Relaxed structures: Fm-3m Cu(111) on Fm-3m Li2O(111)

7 cells of Cu(111) on 4 of Li2O(111), with [3-1-2] along [10-1]; the film is strained by −3.3% and −3.3% in the plane and +2.0% along its normal. The learned potential PET-MAD placed the film on the substrate, for up to three pairs of terminations. DFT then relaxed up to 6 Å on each side of the interface, with the rest of the substrate held and the rest of the film rigid, and the same atoms of each slab alone.

The interface (Cu42Li56O28), relaxed in r2SCAN+rVV10:
126
Lattice="6.4555 0 0 -3.2277 5.5906 0 0 0 43.2" pbc="T T F"
Li 0.002 1.861 6.743
Li 3.23 1.861 6.743
Li -1.612 4.657 6.743
Li 1.616 4.657 6.743
O -1.611 2.794 7.37
O 1.616 2.794 7.37
O -3.225 5.589 7.37
O 0.003 5.589 7.37
Li 1.618 0.932 8.029
Li 4.846 0.932 8.029
Li 0.004 3.727 8.029
Li 3.232 3.727 8.029
Li 1.614 2.793 9.34
Li 4.842 2.793 9.34
Li 0 5.588 9.34
Li 3.228 5.588 9.34
O 1.619 0.931 9.998
O 4.846 0.931 9.998
O 0.005 3.726 9.998
O 3.232 3.726 9.998
Li 0.001 1.862 10.644
Li 3.229 1.862 10.644
Li -1.613 4.657 10.644
Li 1.615 4.657 10.644
Li 1.614 0.932 11.95
Li 4.842 0.932 11.95
Li 0 3.727 11.95
Li 3.228 3.727 11.95
O 0 1.864 12.608
O 3.228 1.864 12.608
O -1.614 4.659 12.608
O 1.614 4.659 12.608
Li 0 0 13.267
Li 3.228 0 13.267
Li -1.614 2.795 13.267
Li 1.614 2.795 13.267
Li 0 1.864 14.585
Li 3.228 1.864 14.585
Li -1.614 4.659 14.585
Li 1.614 4.659 14.585
O 0 0 15.244
O 3.228 0 15.244
O -1.614 2.795 15.244
O 1.614 2.795 15.244
Li 1.614 0.932 15.903
Li 4.842 0.932 15.903
Li 0 3.727 15.903
Li 3.228 3.727 15.903
Li 0 0 17.22
Li 3.228 0 17.22
Li -1.614 2.795 17.22
Li 1.614 2.795 17.22
O 1.614 0.932 17.879
O 4.842 0.932 17.879
O 0 3.727 17.879
O 3.228 3.727 17.879
Li 0 1.864 18.538
Li 3.228 1.864 18.538
Li -1.614 4.659 18.538
Li 1.614 4.659 18.538
Li 1.614 0.932 19.845
Li 4.842 0.932 19.844
Li 0 3.727 19.844
Li 3.228 3.727 19.844
O 0.001 1.864 20.497
O 3.227 1.863 20.497
O -1.614 4.66 20.497
O 1.614 4.659 20.498
Li -1.614 2.795 21.145
Li 1.615 2.798 21.146
Li 0.002 5.589 21.146
Li 3.225 5.59 21.146
Li 0.002 1.861 22.474
Li 3.225 1.863 22.476
Li -1.613 4.661 22.475
Li 1.614 4.66 22.484
O 6.451 0.003 23.112
O -1.614 2.795 23.101
O 1.619 2.798 23.114
O 0 5.585 23.115
Li 1.613 0.931 23.789
Li 4.836 0.939 23.774
Li -0.002 3.718 23.773
Li 3.236 3.73 23.774
Cu 5.761 0.13 26.184
Cu 3.888 1.757 26.237
Cu -0.266 2.527 26.237
Cu 2.028 3.328 26.175
Cu -2.083 4.137 26.242
Cu 0.207 4.963 26.174
Cu 1.588 0.944 26.344
Cu 4.351 0.405 28.291
Cu 0.189 1.201 28.342
Cu 2.51 2.014 28.341
Cu 4.812 2.801 28.332
Cu 0.661 3.601 28.289
Cu 2.966 4.397 28.293
Cu -1.175 5.19 28.342
Cu 2.955 0.67 30.41
Cu 5.253 1.466 30.411
Cu 1.107 2.27 30.409
Cu 3.414 3.071 30.412
Cu -0.732 3.861 30.411
Cu 1.569 4.662 30.389
Cu -2.583 5.459 30.409
Cu 5.719 0.159 32.509
Cu 1.569 0.957 32.509
Cu 3.874 1.756 32.509
Cu -0.276 2.554 32.509
Cu 2.03 3.353 32.509
Cu -2.12 4.152 32.509
Cu 0.185 4.95 32.509
Cu 4.34 0.418 34.58
Cu 0.19 1.217 34.58
Cu 2.496 2.016 34.58
Cu 4.801 2.814 34.58
Cu 0.651 3.613 34.58
Cu 2.957 4.412 34.58
Cu -1.193 5.21 34.58
Cu 2.958 0.685 36.657
Cu 5.263 1.484 36.657
Cu 1.113 2.283 36.657
Cu 3.419 3.081 36.657
Cu -0.731 3.88 36.657
Cu 1.574 4.679 36.657
Cu -2.576 5.477 36.657

The strained slab of Fm-3m Cu(111) alone (Cu42), relaxed in r2SCAN+rVV10:
42
Lattice="6.4555 0 0 -3.2277 5.5906 0 0 0 24" pbc="T T F"
Cu 5.743 0.131 6.748
Cu 1.593 0.929 6.749
Cu 3.899 1.728 6.749
Cu -0.251 2.527 6.748
Cu 2.054 3.325 6.748
Cu -2.096 4.124 6.748
Cu 0.21 4.923 6.748
Cu 4.356 0.395 8.84
Cu 0.206 1.194 8.841
Cu 2.512 1.993 8.841
Cu 4.817 2.791 8.841
Cu 0.667 3.59 8.84
Cu 2.973 4.389 8.84
Cu -1.177 5.187 8.841
Cu 2.962 0.661 10.934
Cu 5.268 1.459 10.934
Cu 1.118 2.258 10.934
Cu 3.423 3.057 10.934
Cu -0.726 3.855 10.934
Cu 1.579 4.654 10.934
Cu -2.571 5.453 10.934
Cu 5.729 0.141 13.035
Cu 1.579 0.94 13.035
Cu 3.884 1.738 13.035
Cu -0.266 2.537 13.035
Cu 2.04 3.336 13.035
Cu -2.11 4.134 13.035
Cu 0.195 4.933 13.035
Cu 4.35 0.401 15.106
Cu 0.2 1.2 15.106
Cu 2.506 1.998 15.106
Cu 4.811 2.797 15.106
Cu 0.661 3.596 15.106
Cu 2.967 4.394 15.106
Cu -1.183 5.193 15.106
Cu 2.968 0.668 17.183
Cu 5.273 1.466 17.183
Cu 1.123 2.265 17.183
Cu 3.429 3.064 17.183
Cu -0.721 3.862 17.183
Cu 1.584 4.661 17.183
Cu -2.566 5.46 17.183
